Relaxed crystal structures

Na2Ta3S6 (R32), relaxed in r2SCAN:
{"group": "R32", "cell": {"a": 5.83, "c": 43.145}, "sites": [["Na", "6c", 0, 0, 0.0835], ["Na", "6c", 0, 0, 0.4169], ["Ta", "3a", 0, 0, 0], ["Ta", "6c", 0, 0, 0.3332], ["Ta", "9e", 0.3337, 0, 0.5], ["S", "18f", 0.0003, 0.6676, 0.2976], ["S", "18f", -0.0001, 0.6675, 0.7976]]}

NaTa3N5 (Cmcm), relaxed in r2SCAN:
{"group": "Cmcm", "cell": {"a": 4.003, "b": 10.199, "c": 10.364}, "sites": [["Na", "4c", 0, 0.4942, 0.25], ["Ta", "4c", 0, 0.202, 0.25], ["Ta", "8f", 0, 0.14, 0.5473], ["N", "4c", 0, 0.7473, 0.25], ["N", "8f", 0, 0.0451, 0.1212], ["N", "8f", 0, 0.3196, 0.0791]]}

Na3C4S (Immm), relaxed in r2SCAN:
{"group": "Immm", "cell": {"a": 4.342, "b": 4.967, "c": 22.604}, "sites": [["C", "4e", 0.3336, 0, 0], ["C", "4f", 0.3335, 0.5, 0], ["C", "8n", 0.1676, 0.2497, 0], ["Na", "4i", 0, 0, 0.1018], ["Na", "4i", 0, 0, 0.3895], ["Na", "4i", 0, 0, 0.2508], ["S", "4j", 0.5, 0, 0.1755]]}

Na5C8S2 (Imm2), relaxed in r2SCAN:
{"group": "Imm2", "cell": {"a": 4.31, "b": 4.949, "c": 22.445}, "sites": [["C", "4c", 0.334, 0, 0], ["C", "4c", 0.8343, 0, 0.5004], ["C", "8e", 0.1668, 0.25, 0.0008], ["Na", "2a", 0, 0, 0.1045], ["Na", "2a", 0, 0, 0.6128], ["Na", "2a", 0, 0, 0.2658], ["Na", "2a", 0, 0, 0.7469], ["Na", "2a", 0, 0, 0.8889], ["S", "2b", 0, 0.5, 0.6735], ["S", "2b", 0, 0.5, 0.3162]]}

Na7C8S3 (Pmm2), relaxed in r2SCAN:
{"group": "Pmm2", "cell": {"a": 4.322, "b": 4.935, "c": 14.526}, "sites": [["C", "2e", 0.334, 0, 0], ["C", "2f", 0.3344, 0.5, 0.0008], ["C", "4i", 0.1668, 0.25, 0.0013], ["Na", "1a", 0, 0, 0.1598], ["Na", "1a", 0, 0, 0.3954], ["Na", "1a", 0, 0, 0.605], ["Na", "1a", 0, 0, 0.8232], ["Na", "1d", 0.5, 0.5, 0.1763], ["Na", "1d", 0.5, 0.5, 0.3932], ["Na", "1d", 0.5, 0.5, 0.6352], ["S", "1c", 0.5, 0, 0.2688], ["S", "1b", 0, 0.5, 0.4966], ["S", "1c", 0.5, 0, 0.7157]]}

Na5C8S2 (Amm2), no spin, relaxed in r2SCAN:
{"group": "Amm2", "cell": {"a": 4.948, "b": 4.311, "c": 22.422}, "sites": [["C", "4d", 0, 0.334, 0], ["C", "4e", 0.5, 0.3344, 0.0009], ["C", "8f", 0.2494, 0.1669, 0.0011], ["Na", "2a", 0, 0, 0.105], ["Na", "2b", 0.5, 0, 0.6131], ["Na", "2a", 0, 0, 0.2667], ["Na", "2b", 0.5, 0, 0.7475], ["Na", "2b", 0.5, 0, 0.8895], ["S", "2a", 0, 0, 0.6741], ["S", "2b", 0.5, 0, 0.3169]]}

Na3C6S (Pmmn), relaxed in r2SCAN:
{"group": "Pmmn", "origin": 1, "cell": {"a": 4.299, "b": 7.502, "c": 7.774}, "sites": [["S", "2a", 0, 0, 0.02], ["Na", "2b", 0, 0.5, 0.203], ["Na", "4e", 0, 0.3071, 0.823], ["C", "4f", 0.1664, 0, 0.5036], ["C", "8g", 0.1677, 0.3335, 0.4964]]}

NaSc3S4 (R-3m), relaxed in r2SCAN:
{"group": "R-3m", "cell": {"a": 3.717, "c": 37.673}, "sites": [["Na", "3a", 0, 0, 0], ["Sc", "3b", 0, 0, 0.5], ["Sc", "6c", 0, 0, 0.2466], ["S", "6c", 0, 0, 0.127], ["S", "6c", 0, 0, 0.3825]]}

Na3C6S (P21/m), relaxed in PBEsol:
{"group": "P2_1/m", "cell": {"a": 7.503, "b": 4.305, "c": 8.149, "beta": 107.07}, "sites": [["S", "2e", 0.7584, 0.75, 0.022], ["Na", "2e", 0.3063, 0.75, 0.192], ["Na", "2e", 0.0003, 0.75, 0.8161], ["Na", "2e", 0.3852, 0.75, 0.8196], ["C", "4f", 0.7502, 0.9169, 0.4994], ["C", "4f", 0.0834, 0.9173, 0.5007], ["C", "4f", 0.418, 0.9171, 0.5046]]}

Na5C4S2 (Immm), relaxed in r2SCAN:
{"group": "Immm", "cell": {"a": 4.359, "b": 4.94, "c": 35.553}, "sites": [["C", "4e", 0.3347, 0, 0], ["C", "4f", 0.3346, 0.5, 0], ["C", "8n", 0.1668, 0.2497, 0], ["Na", "4i", 0, 0, 0.0647], ["Na", "4i", 0, 0, 0.4302], ["Na", "4i", 0, 0, 0.1595], ["Na", "4i", 0, 0, 0.3424], ["Na", "4i", 0, 0, 0.2483], ["S", "4j", 0.5, 0, 0.1113], ["S", "4j", 0.5, 0, 0.2957]]}

Na5C4S2 (Cmcm), no spin, relaxed in r2SCAN:
{"group": "Cmcm", "cell": {"a": 4.355, "b": 35.556, "c": 4.944}, "sites": [["C", "8g", 0.3335, -0.0004, 0.25], ["C", "8e", 0.1675, 0, 0], ["Na", "4c", 0, 0.0644, 0.25], ["Na", "4c", 0, 0.4298, 0.25], ["Na", "4c", 0, 0.1592, 0.25], ["Na", "4c", 0, 0.3422, 0.25], ["Na", "4c", 0, 0.2481, 0.25], ["S", "4c", 0, 0.6111, 0.25], ["S", "4c", 0, 0.7957, 0.25]]}

Na3C6S (Immm), relaxed in PBEsol:
{"group": "Immm", "cell": {"a": 4.303, "b": 7.511, "c": 15.678}, "sites": [["Na", "4i", 0, 0, 0.1466], ["Na", "8l", 0, 0.1917, 0.3366], ["S", "4j", 0.5, 0, 0.2579], ["C", "4e", 0.3338, 0, 0], ["C", "4f", 0.1667, 0.5, 0], ["C", "8n", 0.3325, 0.3343, 0], ["C", "8n", 0.1675, 0.1671, 0]]}

Na5C4S2 (Cmcm), relaxed in r2SCAN:
{"group": "Cmcm", "cell": {"a": 4.355, "b": 35.556, "c": 4.944}, "sites": [["C", "8g", 0.3335, -0.0004, 0.25], ["C", "8e", 0.1675, 0, 0], ["Na", "4c", 0, 0.0644, 0.25], ["Na", "4c", 0, 0.4298, 0.25], ["Na", "4c", 0, 0.1592, 0.25], ["Na", "4c", 0, 0.3423, 0.25], ["Na", "4c", 0, 0.2481, 0.25], ["S", "4c", 0, 0.6111, 0.25], ["S", "4c", 0, 0.7957, 0.25]]}

Na5C4S2 (Immm), relaxed in r2SCAN:
{"group": "Immm", "cell": {"a": 4.338, "b": 4.914, "c": 73.965}, "sites": [["C", "8m", 0.3341, 0, 0.0409], ["C", "8m", 0.1657, 0, 0.4589], ["C", "16o", 0.1664, 0.25, 0.0412], ["Na", "2d", 0.5, 0, 0.5], ["Na", "2b", 0, 0.5, 0.5], ["Na", "4i", 0, 0, 0.0727], ["Na", "4i", 0, 0, 0.1184], ["Na", "4i", 0, 0, 0.1612], ["Na", "4i", 0, 0, 0.2067], ["Na", "4i", 0, 0, 0.2493], ["Na", "4i", 0, 0, 0.4249], ["Na", "4i", 0, 0, 0.3827], ["Na", "4i", 0, 0, 0.3372], ["Na", "4i", 0, 0, 0.2948], ["S", "4j", 0.5, 0, 0.095], ["S", "4j", 0.5, 0, 0.1839], ["S", "4j", 0.5, 0, 0.3602], ["S", "4j", 0.5, 0, 0.2721]]}

Na5C4S2 (P-3m1), relaxed in r2SCAN:
{"group": "P-3m1", "cell": {"a": 4.318, "c": 38.538}, "sites": [["Na", "1a", 0, 0, 0], ["Na", "2d", "2/3", "1/3", 0.0773], ["C", "12j", 0.3333, 0, 0.1418], ["Na", "2d", "1/3", "2/3", 0.2205], ["S", "2d", "2/3", "1/3", 0.2463], ["Na", "2c", 0, 0, 0.2737], ["Na", "2d", "2/3", "1/3", 0.3211], ["S", "2c", 0, 0, 0.348], ["Na", "2d", "1/3", "2/3", 0.3749], ["Na", "2c", 0, 0, 0.4225], ["S", "2d", "1/3", "2/3", 0.4493], ["Na", "2d", "2/3", "1/3", 0.4762]]}
